Relaxed crystal structures

CdGa6As4Se4 (P-42m), relaxed in r2SCAN+rVV10:
{"group": "P-42m", "cell": {"a": 5.591, "c": 11.484}, "sites": [["Cd", "1a", 0, 0, 0], ["Ga", "4m", 0, 0.5, 0.2531], ["Ga", "1c", 0, 0, 0.5], ["Ga", "1b", 0.5, 0.5, 0.5], ["Se", "4n", 0.2757, 0.2757, 0.1284], ["As", "4n", 0.2491, 0.2491, 0.6237]]}

CdGa6As4Se4 (F-43m), relaxed in r2SCAN+rVV10:
{"group": "F-43m", "cell": {"a": 11.34}, "sites": [["Cd", "4b", 0.5, 0.5, 0.5], ["Ga", "24g", -0.0021, 0.25, 0.25], ["Se", "16e", 0.1217, 0.1217, 0.1217], ["As", "16e", 0.6275, 0.6275, 0.6275]]}

Cd2Ga4GeAs4Se4 (I-4m2), relaxed in r2SCAN+rVV10:
{"group": "I-4m2", "cell": {"a": 7.996, "c": 11.548}, "sites": [["Ge", "2b", 0, 0, 0.5], ["Cd", "4f", 0, 0.5, -0.0159], ["Ga", "8h", 0.254, 0.754, 0.25], ["Se", "8i", 0.2212, 0, 0.1296], ["As", "8i", 0.2483, 0, 0.6251]]}

CdGa4As2Se4 (C222), relaxed in r2SCAN+rVV10:
{"group": "C222", "cell": {"a": 5.57, "b": 17.371, "c": 5.56}, "sites": [["Cd", "2a", 0, 0, 0], ["Ga", "4h", 0, 0.169, 0.5], ["Ga", "4g", 0, 0.3324, 0], ["As", "4k", 0.25, 0.25, 0.7533], ["Se", "8l", 0.2752, 0.0855, 0.277]]}

ZnGa2Te2Se2 (C2), relaxed in r2SCAN+rVV10:
{"group": "I2", "cell": {"a": 5.82, "b": 11.245, "c": 5.775, "beta": 91.84}, "sites": [["Zn", "2a", 0, 0, 0], ["Ga", "2a", 0, 0.4981, 0], ["Ga", "2b", 0.5, 0.2341, 0], ["Se", "4c", 0.2516, 0.125, 0.2568], ["Te", "4c", 0.7274, 0.8583, 0.2285]]}

Ga4Te3Se3 (P1), relaxed in r2SCAN+rVV10:
{"group": "P1", "cell": {"a": 6.919, "b": 7.043, "c": 7.035, "alpha": 99.81, "beta": 109.17, "gamma": 60.34}, "sites": [["Ga", "1a", 0.593, 0.814, 0], ["Ga", "1a", 0.4, 0.1784, 0.501], ["Ga", "1a", 0.1969, 0.4992, 0.9795], ["Ga", "1a", 0.7187, 0.478, 0.493], ["Te", "1a", 0.2372, 0.1454, 0.1062], ["Te", "1a", 0.3937, 0.8375, 0.6074], ["Te", "1a", 0.6239, 0.4498, 0.0965], ["Se", "1a", 0.9503, 0.8155, 0.1254], ["Se", "1a", 0.7656, 0.1656, 0.6251], ["Se", "1a", 0.0832, 0.5064, 0.608]]}

Ga8Te7Se5 (P1), relaxed in r2SCAN+rVV10:
{"group": "P1", "cell": {"a": 7.011, "b": 9.148, "c": 10.716, "alpha": 89.5, "beta": 122.19, "gamma": 82.3}, "sites": [["Ga", "1a", 0.593, 0.407, 0.593], ["Ga", "1a", 0.5889, 0.9007, 0.0871], ["Ga", "1a", 0.4123, 0.3337, 0.162], ["Ga", "1a", 0.421, 0.831, 0.6766], ["Ga", "1a", 0.1956, 0.2488, 0.7436], ["Ga", "1a", 0.1973, 0.7475, 0.2467], ["Ga", "1a", 0.7032, 0.4981, 0.0009], ["Ga", "1a", 0.7083, -0.0163, 0.5065], ["Te", "1a", 0.2421, 0.1229, 0.9827], ["Te", "1a", 0.2455, 0.6269, 0.4899], ["Te", "1a", 0.3959, 0.2256, 0.3855], ["Te", "1a", 0.6157, 0.282, 0.8259], ["Te", "1a", 0.6165, 0.7746, 0.3229], ["Te", "1a", 0.0816, 0.5689, 0.0342], ["Te", "1a", 0.0832, 0.061, 0.5396], ["Se", "1a", 0.4212, 0.7289, 0.8918], ["Se", "1a", 0.9421, 0.4759, 0.6554], ["Se", "1a", 0.9371, 0.9724, 0.1512], ["Se", "1a", 0.7636, 0.4022, 0.227], ["Se", "1a", 0.7725, 0.8945, 0.7356]]}

Ga8Te7Se5 (Pm), relaxed in r2SCAN+rVV10:
{"group": "Pm", "cell": {"a": 7.431, "b": 7.476, "c": 11.027, "beta": 91.45}, "sites": [["Ga", "1a", 0, 0, 0], ["Ga", "1a", 0.4476, 0, 0.9965], ["Ga", "1b", 0.4677, 0.5, 0.5117], ["Ga", "1b", 0.9367, 0.5, 0.514], ["Ga", "2c", 0.2132, 0.2763, 0.7571], ["Ga", "2c", 0.715, 0.2281, 0.252], ["Te", "1a", 0.2085, 0, 0.6153], ["Te", "1a", 0.7199, 0, 0.856], ["Te", "1a", 0.9887, 0, 0.2365], ["Te", "1b", 0.196, 0.5, 0.3651], ["Te", "1b", 0.7058, 0.5, 0.109], ["Te", "2c", 0.701, 0.2378, 0.489], ["Se", "1a", 0.4778, 0, 0.2145], ["Se", "1b", 0.4547, 0.5, 0.7315], ["Se", "1b", 0.9697, 0.5, 0.7333], ["Se", "2c", 0.223, 0.244, 0.9746]]}
